Relaxed point defects in BP (F-43m)

Each is one defect in a periodic cell, named by the atoms that it adds and removes. Nearby atoms may have rearranged, and its site needn't be the most stable one. Unless it was free, the lattice is the bulk crystal's, which may come from another functional.

One B vacancy (B26P27, charge -1, atomic moments summing to 1.2 μB), loosely relaxed in r2SCAN+rVV10:
53
Lattice="-6.7966 0 6.7966 0 6.7966 6.7966 -6.7966 6.7966 0" pbc="T T T"
B -4.539 6.796 2.257
P -3.401 3.397 3.389
P -5.668 5.663 3.384
P -7.931 7.927 3.384
B -2.267 2.26 4.529
B -4.536 4.533 4.529
B -6.8 6.795 4.528
B -4.532 9.062 4.533
P -5.672 3.397 5.65
P -7.932 5.662 5.657
P -3.399 5.667 5.652
P -10.2 7.923 5.653
P -5.667 7.928 5.657
P -7.928 10.193 5.65
B -4.536 2.265 6.783
B -6.799 4.53 6.799
B -2.267 4.529 6.783
B -9.066 6.795 6.799
B -4.533 6.795 6.799
B -6.8 9.061 6.799
P -7.936 3.395 7.919
P -10.203 5.658 7.918
P -5.667 5.664 7.927
P -12.451 7.947 7.937
P -7.931 7.926 7.927
P -3.397 7.932 7.919
P -10.197 10.193 7.93
P -5.663 10.195 7.92
P -7.945 12.44 7.937
B -6.797 2.264 9.056
B -9.061 4.535 9.063
B -6.799 6.795 9.073
B -2.264 6.794 9.053
B -9.064 9.061 9.067
B -4.538 9.055 9.063
B -11.331 11.326 9.067
B -6.803 11.326 9.056
P -7.93 5.662 10.202
P -10.194 7.927 10.196
P -5.669 7.927 10.203
P -12.466 10.195 10.195
P -7.93 10.192 10.196
P -10.202 12.46 10.196
B -9.053 6.809 11.342
B -6.818 9.052 11.34
B -13.579 11.334 11.34
B -9.067 11.325 11.329
B -11.343 13.577 11.342
P -7.921 7.925 12.497
P -10.198 10.194 12.461
P -12.475 12.461 12.497
B -9.065 9.063 13.576
B -11.331 11.324 13.575

One B vacancy (B26P27, charge +1, atomic moments summing to 1.1 μB), relaxed in r2SCAN+rVV10:
53
Lattice="-6.7966 0 6.7966 0 6.7966 6.7966 -6.7966 6.7966 0" pbc="T T T"
B -2.269 2.266 0.004
B -2.266 0.012 2.265
B -4.531 2.266 2.264
B -0.014 2.263 2.266
B -6.79 4.53 2.266
B -2.272 4.527 2.264
B -4.537 6.781 2.264
P -3.401 3.397 3.397
P -5.666 5.661 3.407
P -7.933 7.93 3.407
B -4.537 0.015 4.528
B -6.786 2.262 4.528
B -2.27 2.266 4.533
B -4.533 4.528 4.532
B -0.017 4.531 4.528
B -6.799 6.796 4.533
B -2.266 6.778 4.528
B -4.532 9.064 4.535
P -5.67 3.402 5.659
P -7.932 5.663 5.663
P -3.407 5.665 5.659
P -10.193 7.925 5.659
P -5.666 7.928 5.663
P -7.929 10.188 5.659
B -4.553 2.246 6.763
B -6.801 4.53 6.798
B -2.251 4.547 6.763
B -9.066 6.793 6.797
B -4.533 6.797 6.798
B -6.798 9.06 6.798
B -4.534 11.325 6.801
P -7.932 3.401 7.925
P -10.195 5.662 7.924
P -5.669 5.665 7.923
P -7.931 7.925 7.923
P -3.404 7.929 7.924
P -5.667 10.19 7.926
P -12.44 7.955 7.985
P -10.198 10.193 7.955
P -7.957 12.431 7.985
B -4.54 4.535 9.061
B -6.8 6.795 9.06
B -9.06 9.055 9.061
P -7.932 5.662 10.184
P -10.195 7.939 10.2
P -5.668 7.929 10.183
P -12.456 10.196 10.2
P -7.94 10.191 10.2
P -10.201 12.448 10.201
B -9.066 11.324 11.331
P -7.981 7.98 12.416
P -12.415 12.407 12.416
P -10.198 10.194 12.464

One B vacancy (B26P27, atomic moments summing to 0.6 μB), relaxed in r2SCAN+rVV10:
53
Lattice="-6.7966 0 6.7966 0 6.7966 6.7966 -6.7966 6.7966 0" pbc="T T T"
B -2.26 0.005 2.26
B -0.009 2.264 2.266
B -6.787 4.522 2.265
B -4.537 6.779 2.259
P -3.397 3.393 3.387
P -5.661 5.655 3.404
P -7.932 7.926 3.403
B -2.27 2.262 4.532
B -4.526 4.523 4.532
B -6.797 6.791 4.531
P -5.671 3.391 5.649
P -7.921 10.19 5.649
P -7.933 5.656 5.657
P -3.39 5.666 5.652
P -10.201 7.915 5.652
P -5.66 7.925 5.657
B -4.56 2.235 6.764
B -6.797 4.524 6.792
B -2.237 4.547 6.765
B -9.067 6.79 6.792
B -4.526 6.79 6.792
B -6.795 9.058 6.792
P -7.934 3.389 7.912
P -10.203 5.653 7.911
P -5.665 5.661 7.918
P -7.928 7.921 7.916
P -3.389 7.927 7.91
P -10.194 10.187 7.946
P -5.659 10.191 7.914
P -12.451 7.949 7.998
P -7.941 12.429 7.997
B -9.064 4.525 9.049
B -4.527 9.056 9.049
B -4.534 4.529 9.055
B -6.797 6.791 9.056
B -9.056 9.051 9.057
P -7.928 5.655 10.181
P -10.184 7.928 10.2
P -5.663 7.926 10.181
P -12.455 10.196 10.198
P -7.932 10.182 10.199
P -10.206 12.449 10.201
B -6.789 4.531 11.317
B -9.048 6.79 11.32
B -4.544 6.791 11.322
B -6.803 9.05 11.316
B -11.323 9.059 11.322
B -9.066 11.318 11.323
P -7.901 7.912 12.457
P -10.196 10.189 12.464
P -12.487 12.465 12.458
B -9.048 9.045 13.56
B -11.343 11.333 13.562
